Relaxed structures from a DFT study of N on O's site in amorphous In-Ga-Zn oxide (In:Ga:Zn = 4:2:3)

They can include metastable forms and reference structures, such as a clean host or a free molecule. Learned potentials proposed many of the starting structures, and made any amorphous part.

A periodic cell (Ga16In32O96Zn24), relaxed in HSE06:
168
Lattice="13.0016 0 0 0 13.0016 0 0 0 13.0016" pbc="T T T"
Ga 11.274 10.207 0.036
O 7.852 8.63 0.207
In 7.579 10.665 0.26
O 3.399 2.545 0.534
Zn 9.689 4.277 0.633
O 1.37 12.538 0.624
O 9.805 6.239 0.659
O 12.529 1.746 0.864
Ga 2.33 3.961 0.873
O 4.38 7.978 0.913
O 11.148 11.934 0.927
O 5.723 5.268 1.105
O 2.772 5.71 1.127
Ga 4.239 9.774 1.269
O 12.634 7.075 1.442
O 10.645 9.341 1.527
O 5.757 10.743 1.514
Zn 12.641 12.928 1.532
O 6.077 1.22 1.687
Ga 4.372 6.351 1.77
In 8.85 7.72 1.836
In 8.084 1.085 1.956
O 8.199 11.782 1.955
Zn 5.041 12.63 2.047
Ga 12.649 3.085 2.088
O 11.103 4.079 2.1
O 8.411 3.329 2.183
Zn 1.148 6.2 2.242
O 2.898 10.334 2.349
O 1.197 4.053 2.415
Zn 2.041 12.048 2.375
Ga 11.95 8.405 2.475
Zn 9.918 11.018 2.484
In 6.802 4.543 2.824
O 7.554 6.529 2.949
O 3.353 0.229 3.074
O 9.597 0.969 3.338
Zn 11.09 5.688 3.313
O 8.586 9.385 3.325
O 10.586 7.545 3.423
O 0.338 12.368 3.409
O 2.048 7.342 3.51
O 0.017 9.494 3.49
O 4.745 6.286 3.551
Zn 1.985 9.214 3.579
In 7.04 10.75 3.623
Zn 3.964 1.984 3.746
In 10.084 2.959 3.718
O 12.454 2.45 3.841
O 5.417 3.239 3.882
O 5.583 12.146 3.945
O 10.674 11.199 4.313
O 12.806 5.64 4.361
Ga 12.488 11.004 4.393
Zn 0.642 0.965 4.581
O 9.861 4.828 4.564
In 6.445 7.18 4.588
O 6.015 9.224 4.636
O 2.229 2.356 4.772
In 0.881 3.91 4.763
In 3.685 12.154 4.949
In 3.216 6.638 4.981
In 9.66 8.749 4.986
O 6.948 4.938 5.124
O 2.872 10.095 5.233
In 9.88 12.999 5.219
Zn 6.446 0.352 5.316
O 7.935 12.06 5.255
O 4.587 1.066 5.513
Ga 6.06 3.353 5.626
O 10.126 2.14 5.718
Ga 8.646 5.372 5.797
O 8.361 7.253 5.839
O 2.3 5.083 5.946
O 1.91 0.026 6.035
O 12.168 0.373 5.996
In 12.818 6.844 5.972
O 7.19 1.982 6.148
O 4.803 7.292 6.133
O 11.389 8.282 6.095
O 12.967 10.684 6.205
In 4.811 9.45 6.32
O 1.522 7.883 6.487
O 12.929 3.286 6.629
In 3.045 1.713 6.676
Ga 11.66 2.019 6.748
Ga 1.788 9.743 6.722
O 4.705 11.498 6.714
O 9.18 9.86 6.844
Ga 0.506 12.347 7.091
O 5.067 3.461 7.208
Zn 8.158 11.543 7.176
O 8.856 4.474 7.348
Zn 3.524 4.578 7.325
O 9.393 0.089 7.381
In 8.807 2.375 7.417
In 11.414 9.611 7.673
O 12.932 5.99 7.932
In 8.232 8.242 7.873
O 6.162 9.018 7.868
O 1.695 11.114 7.986
Zn 5.386 7.112 8.086
O 3.135 9.04 8.088
O 2.344 2.984 8.157
O 7.166 6.545 8.35
Ga 4.903 12.25 8.339
O 10.747 2.246 8.443
In 0.571 4.049 8.43
O 4.207 0.942 8.533
O 12.851 0.176 8.586
O 3.838 6.077 8.586
In 1.877 7.296 8.626
O 6.739 11.856 8.644
O 10.208 8.2 8.798
O 12.971 8.521 8.997
In 10.749 0.131 9.063
In 5.678 2.457 9.085
O 10.922 10.999 9.147
O 7.699 3.045 9.312
In 8.203 5.154 9.344
In 11.565 6.775 9.376
Ga 2.589 10.28 9.426
Zn 2.84 1.979 9.814
O 10.197 5.325 9.77
In 6.149 9.95 9.751
O 4.242 11.171 9.764
O 1.788 5.358 9.851
O 8 9.003 9.994
Zn 10.744 3.529 10.123
O 4.188 3.364 10.23
Ga 3.601 5.094 10.18
O 12.688 3.54 10.253
Zn 0.549 12.6 10.291
O 9.132 0.439 10.408
In 9.829 9.735 10.397
Zn 7.357 12.665 10.371
O 2.266 8.301 10.565
O 1.356 10.897 10.693
O 6.227 1.216 10.775
O 5.537 8.361 10.865
O 1.708 1.124 11.071
In 0.25 8.859 11.092
O 11.871 0.45 11.164
O 7.345 5.848 11.249
O 12.549 6.707 11.285
In 8.131 2.287 11.369
Zn 0.552 5.117 11.354
Zn 7.318 7.765 11.535
O 6.584 11.239 11.5
O 4.366 5.838 11.65
O 11.137 8.813 11.694
In 12.973 2.139 11.842
Zn 4.654 11.571 11.769
O 9.901 3.264 11.893
In 3.856 7.959 11.871
O 9.578 10.936 12.136
O 6.558 3.367 12.311
Ga 6.03 5.114 12.288
In 10.174 12.971 12.299
O 3.543 10.112 12.546
O 0.945 3.843 12.665
Zn 1.725 10.88 12.695
In 5.328 1.825 12.838
Zn 11.359 6.957 12.844
O 4.284 0.017 12.906
Zn 2.543 0.88 12.918
O 0.124 9.844 12.939
O 8.534 0.948 12.976

A periodic cell (Ga16In32NO95Zn24, net moment 1 μB), relaxed in r2SCAN:
168
Lattice="13.0016 0 0 0 13.0016 0 0 0 13.0016" pbc="T T T"
O 8.566 1.036 0.036
Ga 11.295 10.236 0.029
O 7.847 8.619 0.178
In 7.583 10.665 0.247
Zn 10.033 4.437 0.311
O 9.874 6.315 0.538
O 3.439 2.54 0.561
O 1.338 12.584 0.618
O 12.391 1.734 0.847
Ga 2.365 3.963 0.884
O 4.395 7.99 0.905
O 11.145 11.93 0.953
O 5.73 5.281 1.112
O 2.788 5.704 1.204
Ga 4.24 9.787 1.255
O 12.679 7.1 1.389
O 10.653 9.339 1.502
O 5.765 10.745 1.512
Zn 12.615 12.954 1.565
O 6.057 1.203 1.696
Ga 4.387 6.375 1.788
In 8.869 7.723 1.81
O 8.202 11.787 1.948
In 8.073 1.051 2.042
O 11.037 4.102 2.027
Zn 5.004 12.631 2.021
Ga 12.57 3.058 2.082
Zn 1.135 6.197 2.272
O 2.894 10.363 2.328
O 1.136 4.02 2.362
Ga 11.969 8.402 2.444
Zn 2.019 12.065 2.359
Zn 9.924 11.036 2.477
O 8.258 3.153 2.553
In 6.752 4.546 2.871
O 7.615 6.506 2.953
O 3.327 0.251 3.051
O 9.735 0.863 3.304
Zn 11.07 5.676 3.282
O 8.572 9.38 3.285
O 10.601 7.538 3.389
O 0.316 12.367 3.41
O 2.11 7.354 3.478
O 0.043 9.471 3.48
O 4.804 6.287 3.561
Zn 2.015 9.22 3.562
In 7.021 10.75 3.596
Zn 3.952 1.988 3.721
In 10.028 2.933 3.739
O 12.402 2.461 3.841
O 5.309 3.306 3.938
O 5.571 12.164 3.923
O 12.857 5.682 4.241
O 10.664 11.091 4.331
Ga 12.494 10.976 4.381
Zn 0.623 0.97 4.573
O 9.968 4.829 4.631
In 6.496 7.19 4.602
O 6.003 9.228 4.623
O 2.199 2.345 4.741
In 0.875 3.919 4.719
In 9.692 8.807 4.95
In 3.669 12.161 4.929
In 3.248 6.647 4.983
O 6.978 4.94 5.155
O 2.867 10.117 5.204
O 7.928 12.059 5.245
In 9.9 12.963 5.222
Zn 6.427 0.34 5.319
O 4.575 1.074 5.499
Ga 6.053 3.363 5.641
O 10.09 2.123 5.726
Ga 8.691 5.374 5.805
O 8.408 7.267 5.828
O 2.287 5.091 5.949
In 12.839 6.864 5.893
O 1.893 0.031 6.022
O 12.144 0.36 5.985
O 11.404 8.293 6.067
O 7.158 1.966 6.161
O 4.839 7.281 6.151
O 12.979 10.687 6.197
In 4.805 9.454 6.321
O 1.557 7.893 6.431
O 12.924 3.29 6.581
In 3.034 1.727 6.665
Ga 11.649 2.027 6.721
Ga 1.794 9.758 6.701
O 4.724 11.522 6.695
O 9.205 9.901 6.836
Ga 0.51 12.354 7.095
O 5.087 3.487 7.24
Zn 8.135 11.552 7.173
Zn 3.547 4.599 7.304
O 9.382 0.081 7.404
In 8.782 2.352 7.427
O 8.889 4.469 7.365
In 11.432 9.643 7.645
In 8.258 8.257 7.847
O 6.198 9.042 7.846
O 12.946 6.018 7.867
O 3.185 9.058 8.024
O 1.701 11.113 7.99
Zn 5.403 7.141 8.11
O 2.368 3.011 8.153
O 7.179 6.558 8.333
Ga 4.899 12.27 8.325
O 10.749 2.249 8.425
In 0.594 4.079 8.371
O 4.19 0.955 8.537
O 12.878 0.224 8.577
O 3.859 6.089 8.581
In 1.901 7.306 8.574
O 6.743 11.887 8.64
O 10.225 8.233 8.784
O 0.001 8.559 8.937
In 10.76 0.143 9.082
In 5.675 2.463 9.103
O 10.978 11.02 9.161
O 7.715 3.045 9.334
In 8.212 5.165 9.338
In 11.59 6.8 9.325
Ga 2.612 10.258 9.422
In 6.158 9.965 9.737
Zn 2.822 1.996 9.814
O 1.792 5.404 9.834
O 10.21 5.368 9.807
O 4.25 11.178 9.756
Zn 10.777 3.551 9.98
O 8.007 9.004 9.993
O 12.705 3.57 10.173
Ga 3.604 5.106 10.178
O 4.178 3.368 10.264
Zn 0.575 12.622 10.271
O 9.125 0.467 10.434
In 9.83 9.77 10.384
Zn 7.362 12.681 10.37
O 2.311 8.389 10.487
O 1.377 10.935 10.691
O 6.22 1.217 10.797
O 5.541 8.328 10.802
In 0.273 8.943 11.035
O 11.864 0.427 11.142
O 1.699 1.145 11.071
O 12.609 6.77 11.219
Zn 0.564 5.164 11.34
O 7.358 5.845 11.25
In 8.169 2.309 11.385
Zn 7.326 7.762 11.508
O 6.577 11.253 11.49
O 4.357 5.843 11.666
O 11.168 8.855 11.67
Zn 4.643 11.598 11.743
In 12.9 2.151 11.808
O 10.044 3.236 11.811
In 3.865 7.974 11.854
O 9.575 10.962 12.138
In 10.176 0.008 12.345
O 6.602 3.382 12.337
Ga 6.037 5.122 12.299
O 3.545 10.122 12.527
N 0.978 3.855 12.599
Zn 1.741 10.929 12.697
In 5.354 1.815 12.832
Zn 11.439 7.078 12.782
O 4.259 0.006 12.916
Zn 2.531 0.917 12.916
O 0.148 9.874 12.935

A periodic cell (Ga16In32NO95Zn24, net moment 1 μB), relaxed in HSE06:
168
Lattice="13.0016 0 0 0 13.0016 0 0 0 13.0016" pbc="T T T"
O 8.602 1.046 0.023
Ga 11.293 10.232 0.027
O 7.857 8.623 0.199
Zn 9.995 4.438 0.343
In 7.577 10.655 0.254
O 3.438 2.537 0.573
O 9.875 6.325 0.558
O 1.36 12.573 0.622
O 12.441 1.756 0.846
Ga 2.362 3.953 0.9
O 4.376 7.987 0.897
O 11.154 11.937 0.925
O 5.752 5.285 1.106
O 2.807 5.686 1.216
Ga 4.233 9.782 1.255
O 12.684 7.114 1.407
O 10.664 9.347 1.509
O 5.756 10.738 1.511
Zn 12.629 12.956 1.537
O 6.082 1.177 1.674
Ga 4.406 6.37 1.769
In 8.868 7.722 1.822
O 8.201 11.774 1.942
In 8.087 1.061 2.01
O 11.029 4.092 2.044
Zn 5.027 12.619 2.044
Ga 12.569 3.065 2.098
Zn 1.155 6.209 2.259
O 2.886 10.344 2.325
O 1.126 4.041 2.365
Zn 2.029 12.06 2.367
O 8.251 3.169 2.521
Ga 11.965 8.408 2.461
Zn 9.931 11.036 2.474
In 6.755 4.55 2.875
O 7.602 6.516 2.952
O 3.347 0.226 3.073
O 9.701 0.891 3.308
Zn 11.073 5.672 3.318
O 8.584 9.379 3.307
O 10.596 7.539 3.392
O 0.324 12.373 3.405
O 4.804 6.307 3.545
O 2.08 7.348 3.52
O 0.032 9.484 3.489
Zn 2.005 9.218 3.574
In 7.045 10.755 3.616
Zn 3.939 1.986 3.742
In 10.002 2.944 3.732
O 12.411 2.471 3.849
O 5.318 3.3 3.932
O 5.584 12.148 3.943
O 12.834 5.668 4.305
O 10.674 11.143 4.319
Ga 12.493 10.994 4.384
Zn 0.619 0.97 4.575
O 9.923 4.822 4.621
In 6.491 7.204 4.587
O 6.028 9.236 4.64
In 0.867 3.918 4.739
O 2.191 2.349 4.754
In 3.684 12.158 4.946
In 3.262 6.622 4.966
In 9.68 8.773 4.963
O 6.955 4.947 5.146
O 2.877 10.115 5.217
O 7.94 12.066 5.243
In 9.897 12.98 5.21
Zn 6.436 0.35 5.314
O 4.57 1.069 5.511
Ga 6.049 3.364 5.639
O 10.092 2.126 5.714
Ga 8.662 5.372 5.803
O 8.391 7.261 5.833
O 2.312 5.081 5.93
In 12.841 6.874 5.922
O 1.901 0.028 6.033
O 12.154 0.375 5.986
O 7.167 1.977 6.146
O 4.831 7.297 6.125
O 11.401 8.296 6.07
O 12.974 10.692 6.199
In 4.817 9.457 6.322
O 1.54 7.899 6.468
O 12.918 3.294 6.596
In 3.028 1.715 6.665
Ga 11.643 2.032 6.716
Ga 1.8 9.759 6.708
O 4.718 11.511 6.708
O 9.195 9.876 6.83
Ga 0.506 12.351 7.09
O 5.09 3.481 7.238
Zn 8.156 11.548 7.166
Zn 3.541 4.586 7.315
O 9.388 0.088 7.386
In 8.784 2.358 7.411
O 8.85 4.459 7.353
In 11.424 9.633 7.648
O 12.937 6.014 7.88
In 8.255 8.257 7.859
O 6.189 9.033 7.855
O 3.172 9.059 8.043
O 1.699 11.114 7.986
O 2.353 2.998 8.137
Zn 5.414 7.12 8.07
O 7.192 6.563 8.347
Ga 4.907 12.264 8.332
O 10.738 2.245 8.414
In 0.59 4.081 8.375
O 4.208 0.953 8.536
O 12.853 0.191 8.576
O 3.864 6.09 8.573
In 1.902 7.316 8.586
O 6.746 11.871 8.641
O 10.226 8.231 8.784
O 12.994 8.555 8.95
In 10.749 0.141 9.064
In 5.678 2.468 9.104
O 10.937 11.016 9.136
O 7.707 3.048 9.327
In 8.21 5.157 9.335
In 11.585 6.802 9.329
Ga 2.61 10.272 9.417
O 10.208 5.364 9.749
In 6.165 9.96 9.739
Zn 2.833 1.994 9.801
O 1.801 5.404 9.811
O 4.256 11.172 9.753
Zn 10.773 3.553 9.989
O 8.015 9.012 9.99
O 4.177 3.38 10.235
O 12.704 3.563 10.171
Ga 3.611 5.117 10.169
Zn 0.564 12.62 10.273
O 9.132 0.46 10.425
In 9.834 9.767 10.383
Zn 7.36 12.679 10.366
O 2.303 8.366 10.508
O 1.374 10.925 10.682
O 6.235 1.226 10.788
O 5.555 8.367 10.85
In 0.272 8.928 11.035
O 11.864 0.45 11.147
O 1.701 1.145 11.059
O 7.357 5.844 11.245
O 12.589 6.765 11.22
Zn 0.565 5.167 11.312
In 8.157 2.307 11.379
Zn 7.336 7.765 11.518
O 6.591 11.247 11.495
O 4.368 5.852 11.651
O 11.166 8.861 11.665
In 12.926 2.151 11.803
O 9.985 3.282 11.799
In 3.87 7.981 11.849
Zn 4.657 11.582 11.751
O 9.578 10.955 12.132
O 6.577 3.372 12.321
Ga 6.04 5.118 12.29
In 10.176 12.991 12.318
O 3.545 10.121 12.531
N 1.006 3.853 12.58
Zn 1.735 10.916 12.692
In 5.351 1.814 12.843
Zn 11.441 7.091 12.801
O 4.27 0.02 12.883
Zn 2.541 0.909 12.904
O 0.141 9.865 12.913

A periodic cell (Ga16In32O96Zn24), relaxed in r2SCAN:
168
Lattice="13.0016 0 0 0 13.0016 0 0 0 13.0016" pbc="T T T"
O 8.553 1.013 0.046
Ga 11.288 10.227 0.047
O 7.841 8.614 0.194
Zn 10.018 4.426 0.333
In 7.575 10.659 0.262
O 3.38 2.548 0.517
O 9.857 6.305 0.558
O 1.331 12.556 0.635
O 12.457 1.738 0.856
Ga 2.307 3.96 0.869
O 4.387 7.973 0.922
O 11.14 11.929 0.965
O 5.693 5.253 1.121
O 2.743 5.71 1.129
Ga 4.232 9.77 1.274
O 12.653 7.084 1.421
O 10.643 9.339 1.524
O 5.752 10.738 1.525
Zn 12.611 12.95 1.576
O 6.038 1.207 1.697
Ga 4.341 6.347 1.789
In 8.854 7.714 1.828
In 8.056 1.05 2.05
O 11.042 4.096 2.036
O 8.189 11.78 1.965
Zn 4.998 12.627 2.033
Ga 12.597 3.087 2.074
Zn 1.121 6.184 2.277
O 2.888 10.347 2.348
O 1.169 4.025 2.411
Zn 2.009 12.047 2.379
Ga 11.953 8.396 2.468
Zn 9.913 11.035 2.492
O 8.258 3.153 2.551
In 6.733 4.53 2.877
O 7.592 6.493 2.957
O 3.317 0.239 3.064
O 9.718 0.857 3.315
Zn 11.067 5.671 3.296
O 8.557 9.37 3.303
O 10.582 7.53 3.408
O 0.306 12.355 3.424
O 2.128 7.335 3.458
O 0.034 9.456 3.504
O 4.779 6.247 3.56
Zn 2.003 9.2 3.576
In 7.008 10.739 3.611
In 10.037 2.924 3.741
Zn 3.936 1.972 3.751
O 12.401 2.459 3.833
O 5.562 12.157 3.936
O 5.305 3.28 3.954
O 12.848 5.674 4.268
O 10.653 11.085 4.345
Ga 12.482 10.966 4.397
Zn 0.609 0.961 4.582
O 9.96 4.819 4.639
In 6.475 7.173 4.602
O 5.98 9.213 4.625
In 0.87 3.907 4.735
O 2.186 2.324 4.77
In 3.661 12.142 4.941
In 3.232 6.626 4.99
In 9.675 8.795 4.968
O 6.968 4.926 5.162
O 2.855 10.095 5.219
In 9.888 12.958 5.233
Zn 6.418 0.329 5.339
O 7.917 12.047 5.262
O 4.564 1.054 5.523
O 10.089 2.116 5.736
Ga 6.049 3.35 5.656
Ga 8.681 5.363 5.811
O 8.388 7.256 5.839
In 12.813 6.837 5.931
O 1.886 0.003 6.036
O 12.142 0.352 5.995
O 2.28 5.074 5.964
O 11.386 8.274 6.089
O 7.152 1.953 6.183
O 4.828 7.261 6.153
O 12.963 10.67 6.213
In 4.793 9.434 6.333
O 1.54 7.87 6.442
O 12.918 3.284 6.607
In 3.017 1.698 6.688
Ga 11.646 2.016 6.736
Ga 1.78 9.736 6.715
O 4.712 11.501 6.709
O 9.194 9.888 6.856
Ga 0.5 12.334 7.108
Zn 8.131 11.543 7.19
O 5.084 3.476 7.256
Zn 3.536 4.575 7.316
O 9.379 0.074 7.417
In 8.783 2.347 7.439
O 8.881 4.462 7.375
In 11.422 9.625 7.665
O 12.941 5.996 7.905
In 8.248 8.242 7.864
O 6.183 9.021 7.86
O 3.17 9.036 8.038
O 1.684 11.087 8.007
Zn 5.397 7.116 8.111
O 2.359 2.989 8.175
Ga 4.889 12.25 8.339
O 10.752 2.242 8.445
In 0.587 4.055 8.407
O 7.172 6.544 8.356
O 12.872 0.207 8.59
O 4.182 0.936 8.553
O 3.852 6.071 8.588
In 1.893 7.282 8.592
O 6.734 11.871 8.653
O 10.216 8.214 8.806
O 12.994 8.537 8.961
In 10.755 0.131 9.096
In 5.678 2.446 9.107
O 10.967 11.007 9.177
O 7.716 3.033 9.348
In 8.212 5.152 9.356
In 11.586 6.788 9.365
Ga 2.6 10.238 9.438
Zn 2.828 1.98 9.838
O 10.213 5.344 9.824
In 6.147 9.949 9.751
O 4.238 11.16 9.77
O 1.795 5.373 9.856
Zn 10.769 3.526 10.013
O 7.998 8.995 10.006
O 12.706 3.556 10.234
Ga 3.608 5.086 10.186
O 4.185 3.35 10.276
Zn 0.56 12.604 10.29
O 9.117 0.454 10.444
In 9.822 9.756 10.403
Zn 7.354 12.667 10.383
O 2.304 8.371 10.504
O 1.365 10.916 10.709
O 6.213 1.206 10.806
O 5.537 8.323 10.83
O 1.69 1.129 11.082
In 0.268 8.92 11.062
O 11.861 0.424 11.158
O 7.364 5.835 11.273
O 12.61 6.75 11.261
In 8.156 2.294 11.402
Zn 0.555 5.125 11.353
Zn 7.321 7.752 11.525
O 6.569 11.242 11.503
O 4.364 5.833 11.664
O 11.159 8.841 11.689
In 12.927 2.145 11.833
O 10.03 3.219 11.837
Zn 4.636 11.583 11.761
In 3.858 7.955 11.871
O 9.569 10.951 12.155
O 6.59 3.37 12.348
Ga 6.033 5.113 12.311
In 10.17 12.999 12.351
O 3.539 10.107 12.545
O 0.888 3.854 12.683
Zn 1.734 10.905 12.713
In 5.322 1.819 12.834
Zn 11.427 7.062 12.808
O 4.248 0.001 12.924
Zn 2.513 0.889 12.933
O 0.14 9.854 12.959

A periodic cell (Ga16In32NO95Zn24, charge -1), relaxed in r2SCAN:
168
Lattice="13.0016 0 0 0 13.0016 0 0 0 13.0016" pbc="T T T"
Ga 11.276 10.202 0.044
O 7.843 8.649 0.189
In 7.589 10.7 0.25
O 3.416 2.58 0.484
Zn 9.694 4.272 0.622
O 9.781 6.245 0.606
O 1.304 12.611 0.626
Ga 2.305 3.984 0.841
O 12.144 1.659 0.864
O 4.41 7.996 0.935
O 2.784 5.75 1.042
O 11.137 11.889 0.981
O 5.734 5.275 1.103
Ga 4.23 9.795 1.271
O 12.643 7.069 1.43
O 10.629 9.309 1.518
O 5.757 10.76 1.511
Zn 12.563 12.981 1.64
O 6.062 1.242 1.688
Ga 12.717 3.243 1.743
Ga 4.365 6.348 1.774
In 8.857 7.727 1.816
In 8.083 1.1 1.974
O 11.128 4.16 2.047
O 8.194 11.796 1.972
Zn 5.019 12.651 2.025
O 8.454 3.315 2.145
Zn 1.157 6.182 2.23
Zn 2.014 12.078 2.348
O 2.905 10.38 2.369
O 1.294 4.121 2.516
Ga 11.954 8.391 2.467
Zn 9.908 11.007 2.486
In 6.836 4.525 2.807
O 7.576 6.52 2.947
O 3.333 0.257 3.044
O 9.638 0.93 3.325
Zn 11.086 5.698 3.291
O 8.569 9.385 3.307
O 2.092 7.357 3.447
O 10.583 7.548 3.428
O 0.323 12.354 3.422
O 0.024 9.479 3.487
O 4.747 6.256 3.556
Zn 1.99 9.221 3.566
In 7.012 10.744 3.602
Zn 3.959 1.993 3.732
O 12.489 2.467 3.662
In 10.264 2.912 3.657
O 5.426 3.225 3.872
O 5.562 12.157 3.926
O 12.796 5.671 4.334
O 10.654 11.133 4.335
Ga 12.48 10.981 4.397
Zn 0.613 1.001 4.53
O 9.888 4.785 4.533
In 6.448 7.154 4.597
O 5.993 9.208 4.627
In 0.869 3.904 4.67
O 2.225 2.334 4.764
In 3.662 12.15 4.924
In 3.195 6.64 4.977
In 9.665 8.779 4.979
O 6.969 4.923 5.116
O 2.859 10.086 5.226
In 9.877 12.986 5.222
Zn 6.426 0.335 5.327
O 7.916 12.05 5.256
O 4.585 1.068 5.503
Ga 6.061 3.346 5.62
O 10.15 2.135 5.704
Ga 8.685 5.35 5.765
O 8.379 7.24 5.832
O 2.268 5.077 5.94
O 1.907 0.005 6.014
O 12.172 0.364 5.96
In 12.811 6.82 5.979
O 4.801 7.259 6.149
O 11.386 8.273 6.102
O 7.174 1.964 6.168
O 12.966 10.667 6.207
In 4.791 9.433 6.323
O 1.532 7.869 6.463
O 12.94 3.283 6.599
In 3.025 1.711 6.667
Ga 1.782 9.728 6.723
O 4.711 11.5 6.697
Ga 11.677 2.007 6.754
O 9.171 9.867 6.856
Ga 0.511 12.338 7.073
O 5.064 3.481 7.202
Zn 8.139 11.54 7.181
O 8.887 4.482 7.342
Zn 3.505 4.576 7.301
O 9.389 0.076 7.388
In 8.818 2.372 7.407
In 11.422 9.604 7.682
In 8.228 8.221 7.868
O 6.156 9.003 7.867
O 12.969 5.993 7.954
O 1.688 11.095 7.999
Zn 5.352 7.101 8.111
O 3.151 9.023 8.07
O 2.356 2.99 8.169
O 7.133 6.525 8.348
Ga 4.889 12.246 8.33
O 10.753 2.243 8.444
In 0.563 4.027 8.445
O 4.188 0.937 8.521
O 12.871 0.204 8.556
O 3.792 6.057 8.601
In 1.864 7.262 8.634
O 6.734 11.859 8.642
O 10.206 8.185 8.81
O 12.98 8.52 9.003
In 10.756 0.131 9.085
In 5.673 2.451 9.067
O 10.946 10.999 9.157
O 7.702 3.036 9.299
In 8.21 5.149 9.341
In 11.582 6.767 9.411
Ga 2.584 10.239 9.442
Zn 2.827 1.968 9.821
O 10.209 5.309 9.79
In 6.135 9.947 9.75
O 4.228 11.167 9.766
O 1.749 5.323 9.97
O 7.991 8.997 9.996
Zn 10.761 3.51 10.142
O 12.689 3.492 10.244
Ga 3.566 5.062 10.21
O 4.186 3.338 10.254
Zn 0.567 12.59 10.252
O 9.126 0.442 10.42
In 9.824 9.743 10.405
Zn 7.365 12.657 10.374
O 2.288 8.336 10.542
O 1.347 10.895 10.704
O 6.206 1.199 10.767
O 5.525 8.346 10.863
O 11.868 0.39 11.122
O 1.716 1.083 11.057
In 0.261 8.854 11.12
O 7.369 5.857 11.252
O 12.584 6.687 11.305
In 8.134 2.27 11.359
Zn 0.503 5.01 11.516
Zn 7.315 7.768 11.537
O 6.558 11.248 11.494
O 4.388 5.833 11.639
O 11.148 8.813 11.695
Zn 4.624 11.582 11.762
In 12.935 2.077 11.892
O 9.903 3.243 11.894
In 3.847 7.939 11.896
O 9.581 10.96 12.139
O 6.581 3.374 12.304
Ga 6.046 5.12 12.286
In 10.213 0.015 12.369
O 3.51 10.124 12.554
Zn 1.7 10.946 12.702
In 5.327 1.828 12.811
Zn 11.376 6.907 12.842
O 4.259 0.007 12.931
Zn 2.528 0.919 12.922
O 8.482 0.904 12.973
N 0.637 3.775 12.97
O 0.137 9.852 12.977
